Relaxed structures: Rh(001) on LiF(110) (rock salt structure)

The metal film is strained to fit the substrate, and the learned potential PET-MAD placed it. DFT then relaxed the substrate's upper half and the film's two nearest planes, with the rest of the film rigid.

The substrate's slab alone (36 F and 36 Li atoms), relaxed in r2SCAN+rVV10:
72
Lattice="-8.4285 0 0 -2.8095 -7.9465 0 0 0 25.9718" pbc="T T F"
F -8.432 -5.959 5.5
F -5.622 -5.959 5.5
F -2.813 -5.959 5.5
F -8.432 -1.986 5.5
F -5.622 -1.986 5.5
F -2.813 -1.986 5.5
Li -8.429 -3.98 5.62
Li -5.62 -3.98 5.62
Li -2.81 -3.98 5.62
Li -8.429 -0.006 5.62
Li -5.62 -0.006 5.62
Li -2.81 -0.006 5.62
Li -9.837 -5.962 6.802
Li -7.028 -5.962 6.802
Li -4.218 -5.962 6.802
Li -7.028 -1.989 6.802
Li -4.218 -1.989 6.802
Li -1.409 -1.989 6.802
F -9.836 -7.945 6.854
F -7.026 -7.945 6.854
F -4.217 -7.945 6.854
F -7.026 -3.972 6.854
F -4.217 -3.972 6.854
F -1.407 -3.972 6.854
F -8.428 -5.96 8.313
F -5.619 -5.96 8.313
F -2.809 -5.96 8.313
Li -8.428 -3.973 8.313
Li -5.619 -3.973 8.313
Li -2.809 -3.973 8.313
F -8.428 -1.987 8.313
F -5.619 -1.987 8.313
F -2.809 -1.987 8.313
Li -5.619 0 8.313
Li -2.809 0 8.313
Li 0 0 8.313
Li -9.835 -5.96 9.657
Li -7.026 -5.96 9.657
Li -4.216 -5.96 9.657
F -7.026 -3.973 9.681
F -4.216 -3.973 9.681
F -1.407 -3.973 9.681
Li -7.026 -1.987 9.657
Li -4.216 -1.987 9.657
Li -1.407 -1.987 9.657
F -7.026 0 9.681
F -4.216 0 9.681
F -1.407 0 9.681
F -8.431 -5.96 11.12
F -5.622 -5.96 11.12
F -2.813 -5.96 11.12
F -8.431 -1.987 11.12
F -5.622 -1.987 11.12
F -2.813 -1.987 11.12
Li -8.432 -3.974 11.184
Li -5.622 -3.974 11.184
Li -2.813 -3.974 11.184
Li -5.622 -0.001 11.184
Li -2.812 -0.001 11.184
Li -0.003 -0.001 11.184
Li -9.836 -5.96 12.353
Li -7.027 -5.96 12.353
Li -4.218 -5.96 12.353
Li -7.027 -1.987 12.353
Li -4.218 -1.987 12.353
Li -1.408 -1.987 12.353
F -7.027 -3.974 12.469
F -4.218 -3.974 12.469
F -1.408 -3.974 12.469
F -7.027 -0.001 12.469
F -4.218 -0.001 12.469
F -1.408 -0.001 12.469

The strained film alone (36 Rh atoms), relaxed in r2SCAN+rVV10:
36
Lattice="-8.4285 0 0 -2.8095 -7.9465 0 0 0 25.9718" pbc="T T F"
Rh -6.379 -7.565 14.901
Rh -8.876 -6.683 14.901
Rh -2.945 -5.8 14.901
Rh -5.442 -4.917 14.901
Rh -7.939 -4.034 14.901
Rh -2.008 -3.151 14.901
Rh -4.506 -2.268 14.901
Rh -7.003 -1.385 14.901
Rh -1.072 -0.502 14.901
Rh -10.596 -7.563 16.683
Rh -4.665 -6.68 16.683
Rh -7.162 -5.797 16.683
Rh -9.66 -4.914 16.683
Rh -3.728 -4.031 16.683
Rh -6.226 -3.148 16.683
Rh -8.723 -2.265 16.683
Rh -2.792 -1.383 16.683
Rh -5.289 -0.5 16.683
Rh -6.382 -7.563 18.538
Rh -8.88 -6.68 18.538
Rh -2.948 -5.797 18.538
Rh -5.446 -4.914 18.538
Rh -7.943 -4.031 18.538
Rh -2.012 -3.148 18.538
Rh -4.509 -2.265 18.538
Rh -7.006 -1.382 18.538
Rh -1.075 -0.499 18.538
Rh -10.596 -7.563 20.433
Rh -4.665 -6.68 20.433
Rh -7.163 -5.797 20.433
Rh -9.66 -4.914 20.433
Rh -3.729 -4.031 20.433
Rh -6.226 -3.148 20.433
Rh -8.723 -2.265 20.433
Rh -2.792 -1.382 20.433
Rh -5.29 -0.499 20.433
